Relaxed structures: amorphous As40S50Se10

A learned potential made each cell by melting and quenching, and DFT then relaxed it at 0 K.

A cell of the glass, with its volume free (As40S50Se10), relaxed in r2SCAN+rVV10:
100
Lattice="13.7627 0 0 0 13.7627 0 0 0 13.7627" pbc="T T T"
S 6.417 6.835 0.132
As 12.176 13.225 0.148
S 3.456 12.123 0.236
S 0.135 3.706 0.288
As 10.713 4.478 0.322
As 3.319 0.551 0.718
As 8.826 0.799 0.887
S 10.331 9.636 1.065
S 11.071 1.044 1.321
As 11.296 7.685 1.713
S 13.483 8.35 1.694
As 6.205 12.414 1.671
S 1.324 0.302 1.857
S 8.308 2.656 2.1
S 2.686 3.327 2.087
As 6.133 7.12 2.39
S 8.357 12.928 2.421
Se 5.052 0.663 2.453
S 2.382 6.867 2.51
S 8.305 6.62 2.689
S 5.396 4.99 2.802
As 0.188 6.526 2.899
As 3.942 9.891 2.947
As 1.164 2.063 3.241
S 5.94 10.948 3.403
As 3.249 4.996 3.528
S 2.296 11.373 3.506
As 7.964 1.711 4.133
S 9.512 9.178 4.393
S 12.563 10.504 4.447
As 11.667 12.61 4.512
As 8.694 7.119 4.935
S 2.397 1.217 5.009
Se 10.232 1.584 4.993
S 13.445 7.39 5.017
S 3.819 9.007 5.054
S 7.712 3.74 5.224
As 4.019 2.706 5.404
S 6.679 7.922 5.441
As 12.11 5.598 5.505
As 2.052 10.356 5.504
As 5.002 13.053 5.56
S 13.313 13.742 5.638
Se 0.053 3.919 5.852
As 11.039 9.775 5.967
S 10.37 11.98 6.256
S 6.891 12.087 6.257
As 1.897 5.405 6.449
As 9.557 3.395 6.483
As 5.575 6.157 6.522
Se 5.272 1.29 6.913
Se 3.277 11.818 7.036
S 3.193 3.738 7.25
As 13.16 12.616 7.583
Se 11.43 6.238 7.733
S 7.21 5.333 7.793
S 8.722 2.358 8.341
S 4.731 7.358 8.252
As 13.441 7.528 8.261
As 6.991 12.855 8.433
S 1.238 5.894 8.555
Se 1.609 13.23 8.586
Se 8.13 8.532 8.71
S 12.035 0.452 8.884
S 8.855 11.858 9.19
S 2.067 9.551 9.349
S 5.649 11.231 9.263
As 6.594 6.867 9.504
As 10.228 3.161 9.839
S 0.407 2.926 9.948
As 0.058 0.724 10.173
S 3.675 3.969 10.28
As 7.497 10.277 10.252
S 12.905 11.025 10.304
S 13.151 7.519 10.473
S 9.484 5.225 10.562
As 1.658 7.896 10.882
As 1.371 11.015 10.949
S 3.705 0.293 10.995
As 5.714 1.438 11.15
S 5.214 8.656 11.164
S 10.191 9.457 11.304
S 9.135 2.151 11.588
As 2.001 3.095 11.557
As 4.896 4.846 11.942
As 4.607 12.184 11.885
As 11.864 10.603 12.267
S 6.534 13.38 12.277
S 0.066 0.284 12.388
As 8.73 4.236 12.472
S 10.591 12.511 12.546
As 1.214 5.216 12.587
S 1.39 9.394 12.568
S 12.278 3.449 12.824
Se 5.495 2.79 13.142
As 9.039 8.723 13.207
Se 11.308 6.653 13.301
As 5.496 8.869 13.308
S 3.289 5.668 13.363
S 7.371 10.236 13.578

A cell of the glass, with its volume free (As40S50Se10), relaxed in r2SCAN+rVV10:
100
Lattice="13.7951 0 0 0 13.7951 0 0 0 13.7951" pbc="T T T"
S 0.797 1.625 0.055
S 3.076 4.237 0.208
S 5.053 7.541 0.529
As 10.154 9.869 0.54
S 6.455 9.11 0.719
As 3.031 10.635 0.727
S 12.047 11.071 0.773
S 8.649 11.618 0.767
S 7.045 4.792 1.05
S 1.264 9.425 1.275
As 9.991 3.118 1.44
Se 12.315 3.688 1.407
As 4.425 3.165 1.715
As 2.331 7.53 2.105
As 5.999 6.357 2.362
S 5.371 12.894 2.607
S 13.191 13.574 2.66
Se 9.687 9.218 2.83
As 11.599 11.96 2.84
S 10.058 1.345 2.907
As 9.541 5.082 2.93
Se 2.879 1.791 3.011
S 4.295 5.052 3.059
S 3.873 8.58 3.418
As 11.913 8.41 3.55
As 6.599 11.235 3.571
S 6.807 2.351 3.679
As 12.165 1.445 3.805
S 1.02 7.136 3.947
S 11.527 4.97 4.125
Se 12.943 10.506 4.233
As 4.247 0.152 4.278
S 2.632 12.364 4.302
As 8.567 3.49 4.609
S 8.216 12.372 4.668
As 2.378 8.53 5.148
As 5.566 3.185 5.423
S 6.973 8.764 5.613
As 5.29 10.321 5.594
Se 11.619 0.077 5.746
S 7.071 4.876 5.69
S 11.303 8.139 5.707
As 10.585 5.962 5.937
As 1.337 12.704 6.169
As 9.407 0.973 6.32
Se 3.648 6.911 6.393
As 8.179 11.405 6.741
S 6.438 1.591 6.896
S 2.225 0.858 6.976
As 12.172 3.132 7.207
S 5.981 11.772 7.151
As 6.672 7.447 7.531
S 9.964 2.785 7.628
S 12.082 5.401 7.573
S 2.464 11.524 7.784
S 8.92 7.242 8.094
Se 9.055 13.208 8.122
S 4.063 3.211 8.356
As 2.547 7.253 8.53
S 12.922 12.759 8.499
As 3.405 13.477 8.528
As 6.253 2.769 8.807
S 1.537 5.208 8.811
S 13.054 2.493 9.229
S 6.427 8.928 9.231
S 11.946 9.307 9.335
As 8.709 9.094 9.379
As 11.707 0.649 9.496
S 4.345 6.56 9.72
As 3.308 4.559 10.048
S 13.363 7.893 10.047
As 8.7 4.646 10.104
S 6.252 0.98 10.198
S 2.113 0.197 10.393
As 13.473 11.97 10.531
S 3.128 10.362 10.758
S 11.6 10.578 10.872
As 10.386 6.253 11.194
Se 9.343 2.584 11.34
S 6.894 5.25 11.258
S 9.133 8.154 11.422
S 7.134 11.133 11.462
S 12.463 13.745 11.541
As 3.508 13.083 11.934
As 7.075 2.12 12.023
S 13.52 4.478 11.991
As 0.135 8.777 12.064
Se 1.85 7.066 12.245
S 4.009 9.617 12.35
As 8.675 12.531 12.477
As 2.373 2.603 12.56
S 4.051 1.206 13.111
As 12.718 2.647 13.066
As 7.634 6.31 13.195
S 9.788 5.656 13.277
As 5.793 10.951 13.267
S 7.393 0.361 13.402
Se 1.736 12.271 13.42
S 12.542 7.576 13.453
As 0.276 5.909 13.687

A cell of the glass, with its volume free (As40S50Se10), relaxed in r2SCAN+rVV10:
100
Lattice="13.918 0 0 0 13.918 0 0 0 13.918" pbc="T T T"
As 0.093 1.099 0.063
Se 9.867 4.422 0.245
S 2.718 11.253 0.161
S 2.216 5.702 0.44
S 9.892 12.094 0.388
As 12.774 9.829 0.577
As 4.319 4.869 0.679
As 8.106 1.961 1.187
Se 12.156 2.025 1.282
S 10.806 8.992 1.337
As 1.427 3.798 1.477
As 5.43 7.99 1.809
S 3.541 3.138 1.941
As 1.141 13.699 1.966
S 9.086 5.277 2.166
S 5.602 11.359 2.42
S 7.011 0.455 2.502
S 5.099 5.902 2.567
S 7.516 8.388 2.582
S 13.746 9.795 2.644
S 13.613 6.435 2.695
As 1.315 8.094 2.771
As 7.825 3.601 3.042
S 13.163 12.996 2.984
S 1.144 1.565 3.397
S 0.64 4.804 3.432
As 3.745 10.487 3.433
As 12.771 1.273 3.502
As 8.876 0.013 3.735
As 6.94 10.204 3.856
Se 9.52 2.33 4.295
S 9.993 7.848 4.547
S 3.357 12.357 4.674
S 5.108 9.313 4.864
S 1.54 8.597 5.023
As 8.931 5.885 5.09
S 11.132 11.032 5.123
As 11.995 7.161 5.447
As 2.593 6.53 5.496
S 3.056 3.627 5.608
S 7.827 13.087 5.571
Se 5.666 1.749 5.651
As 1.416 11.782 5.694
Se 10.99 4.969 5.883
As 5.792 5.582 5.932
S 13.558 2.984 6.259
S 11.322 0.283 6.519
As 10.024 9.776 6.715
S 1.316 13.822 6.755
S 0.881 6.004 6.881
As 12.17 12.071 6.85
As 7.437 0.889 7.005
As 4.822 3.532 7.028
S 7.731 5.858 7.053
As 1.5 3.826 7.311
Se 4.249 6.89 7.253
Se 11.717 8.264 7.562
S 2.096 10.803 7.688
As 12.671 1.537 7.844
S 10.695 11.236 8.351
S 6.1 13.538 8.389
S 10.837 2.702 8.557
S 6.837 10.436 8.622
As 1.775 12.771 8.718
S 8.202 8.947 8.887
As 7.861 12.401 9.258
As 11.697 4.612 9.441
S 13.798 3.793 9.722
S 13.682 12.187 9.679
S 3.238 1.897 10.075
S 13.754 7.037 10.221
S 2.802 5.321 10.536
Se 10.795 13.474 10.47
S 8.005 1.651 10.813
S 5.73 4.272 10.832
S 8.891 6.364 10.846
As 13.126 0.075 10.96
S 4.039 12.503 10.994
As 8.287 8.561 11.147
S 2.272 9.175 11.226
As 0.672 5.238 11.342
As 2.469 0.185 11.376
As 0.025 8.901 11.491
As 3.73 3.526 11.594
Se 7.316 11.782 11.574
S 11.35 4.236 11.709
Se 10.407 9.57 11.69
As 9.762 0.963 12.083
As 7.464 3.485 12.083
As 10.456 6.158 12.492
S 5.221 9.223 12.714
S 13.205 13.122 13.053
As 4.471 12.515 13.224
As 8.247 13.27 13.238
As 3.025 9.126 13.346
S 3.38 0.598 13.445
S 5.829 7.442 13.537
S 13.789 7.996 13.579
S 6.31 2.49 13.813
As 9.326 9.963 13.847

A cell of the glass, with its volume free (As40S50Se10), relaxed in r2SCAN+rVV10:
100
Lattice="13.9377 0 0 0 13.9377 0 0 0 13.9377" pbc="T T T"
Se 12.869 5.79 0.169
As 7.457 1.74 0.517
S 1.135 9.601 0.525
S 9.354 0.569 0.943
As 7.469 9.299 0.982
S 3.042 1.928 1.072
As 1.002 4.823 1.091
S 9.721 9.154 1.065
As 9.865 11.469 1.106
S 7.583 11.587 1.101
As 10.928 4.91 1.263
As 1.143 0.754 1.546
S 1.981 6.75 1.789
S 11.679 2.914 1.989
S 8.11 3.352 1.996
S 4.009 10.25 2.529
As 9.721 1.95 2.762
As 4.821 8.212 3.08
S 7.103 8.62 3.214
S 12.924 12.884 3.22
S 4.658 13.629 3.191
S 10.972 5.914 3.337
Se 12.19 9.591 3.254
Se 0.795 2.014 3.584
S 2.743 13.094 3.633
As 13.043 5.251 3.943
S 1.138 10.071 4.101
As 9.959 9.171 4.183
As 7.306 11.567 4.319
S 9.58 11.387 4.445
As 12.78 0.854 4.472
As 3.19 11.007 4.511
S 7.606 13.833 4.535
S 5.597 2.565 4.602
As 13.185 11.192 4.736
As 8.217 5.84 4.822
S 13.323 7.117 5.12
As 5.494 0.397 5.18
S 4.316 8.303 5.321
S 8.928 3.774 5.462
S 12.789 3.853 5.807
S 6.154 5.461 5.818
As 1.361 6.547 5.954
As 6.377 8.667 6.237
As 6.807 3.367 6.343
S 2.495 3.399 6.422
S 13.595 0.085 6.457
S 9.837 8.827 6.457
Se 9.678 6.615 6.592
Se 6.547 11.063 6.607
S 10.121 0.621 6.711
As 0.578 4.391 7.138
Se 3.008 12.828 7.273
S 1.254 8.163 7.533
As 8.325 13.858 7.938
As 11.927 0.335 8.04
As 2.393 2.115 8.32
S 5.76 8.383 8.404
As 4.306 6.633 8.493
As 11.298 11.817 8.547
S 4.595 1.627 8.637
S 12.189 6.221 8.609
As 3.395 10.895 8.652
As 1.324 12.228 8.872
As 11.753 4.023 9.039
As 1.123 6.904 9.431
S 9.248 12.359 9.382
S 7.908 1.583 9.457
Se 5.934 5.164 9.561
S 2.587 3.811 9.879
As 4.712 3.183 10.319
S 9.91 4.445 10.337
S 3.166 7.559 10.272
Se 10.198 8.615 10.516
S 12.463 12.159 10.461
Se 4.652 11.488 10.58
S 1.683 13.646 10.589
S 13.796 8.295 10.715
As 11.943 6.905 10.775
S 13.036 3.797 10.911
As 8.38 7.069 10.967
Se 11.021 1.129 11.324
As 8.641 0.754 11.45
S 6.813 8.611 11.622
As 3.656 13.395 11.664
As 11.049 3.419 12.044
As 11.978 10.832 12.269
As 5.383 7.089 12.441
S 8.021 2.731 12.453
As 1.321 11.043 12.736
S 10.019 11.82 12.773
As 2.125 2.407 12.971
S 2.103 4.693 13.047
S 8.805 6.533 13.175
S 13.403 12.155 13.472
S 6.967 5.782 13.644
S 2.879 12.458 13.598
As 2.265 7.808 13.723
S 0.069 1.951 13.762
S 4.428 8.626 13.848

A cell of the glass, with its volume free (As40S50Se10), relaxed in r2SCAN+rVV10:
100
Lattice="13.975 0 0 0 13.975 0 0 0 13.975" pbc="T T T"
Se 12.471 2.946 0.001
S 11.524 12.325 0.243
As 12.556 5.344 0.554
As 12.458 10.293 0.717
S 8.586 0.699 0.831
S 0.635 5.626 1.502
Se 7.567 11.061 1.515
As 3.065 13.719 1.68
S 4.935 8.677 2.229
S 1.738 9.931 2.183
As 9.725 10.463 2.356
S 3.524 1.758 2.612
S 1.043 13.077 2.554
As 2.824 7.991 2.695
Se 8.799 8.26 2.844
As 7.662 0.547 2.92
As 5.978 6.755 2.878
Se 6.676 2.787 3.097
S 4.178 12.34 3.128
S 4.153 5.41 3.25
S 12.165 7.85 3.498
S 12.353 4.594 3.849
As 2.123 11.493 3.772
As 8.865 3.453 3.988
S 9.487 1.224 4.084
As 13.609 2.716 4.314
S 9.696 11.596 4.311
As 13.609 6.391 4.462
As 10.208 7.202 4.473
As 4.333 0.991 4.645
S 2.819 8.174 4.957
S 6.193 7.132 5.119
S 1.334 3.86 5.245
As 4.103 6.274 5.376
As 8.453 10.094 5.501
S 2.33 0.414 5.613
S 13.249 12.141 5.854
S 4.4 2.899 5.951
S 8.355 3.778 6.139
Se 12.288 1.914 6.153
S 10.071 8.648 6.204
As 13.752 9.978 6.363
As 7.462 1.667 6.492
As 2.336 2.376 6.723
S 13.137 6.663 6.71
S 9.258 0.549 7.228
As 11.349 5.352 7.158
S 5.532 13.082 7.338
S 1.826 10.368 7.362
S 8.502 11.268 7.419
As 13.936 13.247 7.693
As 5.04 10.919 7.773
As 12.832 3.475 7.951
As 1.947 7.362 8.194
Se 4.377 7.743 8.281
S 7.145 10.016 8.264
S 12.84 9.931 8.431
S 2.376 5.074 8.469
S 6.765 2.097 8.626
S 11.953 13.319 8.816
As 4.527 5.443 9.087
As 0.603 11.229 9.078
S 11.088 6.406 9.155
As 8.614 0.941 9.389
S 11.266 2.802 9.417
As 5.514 13.482 9.599
As 9.159 5.386 9.839
S 4.457 11.435 9.906
S 2.149 0.396 10.025
S 7.681 7.098 10.059
S 7.681 12.925 10.063
As 12.435 1.04 10.264
S 1.339 7.87 10.317
As 2.77 2.552 10.549
S 10.629 10.867 11.113
S 0.807 3.376 11.262
As 3.339 8.018 11.416
Se 4.218 5.764 11.457
S 10.825 0.338 11.715
As 11.75 9.007 11.838
S 7.525 1.979 11.97
Se 10.127 5.183 12.05
As 8.412 8.073 11.986
Se 6.762 9.823 12.001
As 12.054 12.4 12.014
S 6.758 3.858 12.111
As 2.529 13.788 12.21
S 3.651 1.768 12.536
S 13.345 6.238 12.584
S 13.62 9.976 12.743
As 7.938 11.626 13.157
Se 5.82 12.835 13.21
S 0.564 0.362 13.251
As 0.801 2.614 13.447
As 1.482 5.883 13.359
As 8.276 4.858 13.547
S 2.439 7.945 13.472
S 7.295 6.886 13.576
As 6.585 1.076 13.859
S 10.851 8.833 13.933

A cell of the glass, with its volume free (As40S50Se10), relaxed in r2SCAN+rVV10:
100
Lattice="13.9028 0 0 0 13.9028 0 0 0 13.9028" pbc="T T T"
S 12.219 11.363 0.049
S 6.337 12.886 0.093
As 9.705 4.958 0.25
As 13.47 4.132 0.516
Se 9.207 9.528 0.486
As 6.949 6.868 0.726
As 2.869 11.571 0.667
S 5.372 5.175 0.761
As 13.7 12.892 0.774
S 2.878 13.875 0.794
As 6.266 10.907 1.043
Se 10.285 1.942 1.127
Se 1.617 3.405 1.592
S 2.427 7.052 1.608
As 10.3 13.518 1.85
S 8.653 5.955 1.973
S 0.991 11.403 1.951
S 13.17 5.755 2.126
S 4.728 2.215 2.191
As 4.36 6.209 2.494
S 5.919 7.863 2.499
Se 4.235 10.859 2.464
As 10.304 10.283 2.552
S 12.409 13.541 2.618
As 5.283 0.057 2.71
As 1.367 5.466 2.922
As 6.761 2.904 2.956
S 11.276 8.276 3.176
S 7.411 0.756 3.286
S 8.34 10.474 3.645
As 13.709 1.979 4.388
S 1.525 0.541 4.573
S 4.527 13.589 5.025
S 6.332 3.204 5.188
As 5.87 5.4 5.347
S 8.568 7.579 5.311
As 10.805 7.977 5.35
S 1.922 10.869 5.29
As 2.809 2.197 5.512
As 11.646 5.448 5.464
S 0.874 3.533 5.607
S 1.067 7.475 5.646
S 9.689 4.452 5.746
As 12.092 12.887 5.659
Se 9.73 13.232 5.72
As 8.988 10.919 5.8
S 3.698 5.147 6.046
S 12.306 1.14 6.123
S 4.49 8.524 6.094
As 6.422 13.519 6.22
S 6.854 11.245 6.43
As 0.507 9.53 6.462
As 3.602 10.564 6.776
As 2.957 7.129 6.974
As 8.814 6.16 7.067
S 6.695 5.558 7.456
S 12.017 5.569 7.739
S 12.693 12.223 7.969
As 2.842 2.129 8.096
As 0.319 5.462 8.229
Se 1.842 13.898 8.325
S 5.067 1.752 8.441
Se 1.988 9.721 8.397
As 5.195 13.41 8.362
S 11.076 9.04 8.668
S 8.523 2.342 8.962
As 11.204 13.68 9.029
As 12.037 2.88 9.179
Se 7.351 13.194 9.482
S 0.208 3.609 9.561
As 6.907 8.438 9.606
Se 9.041 4.311 9.754
Se 0.184 7.297 9.838
As 12.146 10.658 9.772
S 5.137 9.865 9.903
As 11.7 7.412 10.176
As 3.957 6.947 10.317
S 12.516 0.962 10.394
S 10.517 12.029 10.446
S 3.2 4.831 10.643
As 7.313 1.383 10.655
As 1.675 13.563 10.749
S 10.967 4.004 10.838
S 6.145 6.701 10.928
S 8.179 9.552 11.083
S 3.772 12.745 11.385
As 6.324 10.869 11.637
S 2.195 1.628 11.676
S 12.077 8.889 11.915
S 9.082 0.884 11.959
S 2.929 7.62 12.247
S 9.566 6.614 12.556
S 0.224 5.373 12.666
As 4.029 0.596 12.796
As 2.526 5.456 12.786
S 7.972 3.922 13.161
S 5.399 9.614 13.273
S 10.787 12.748 13.595
As 10.928 7.956 13.719
As 8.178 1.75 13.866
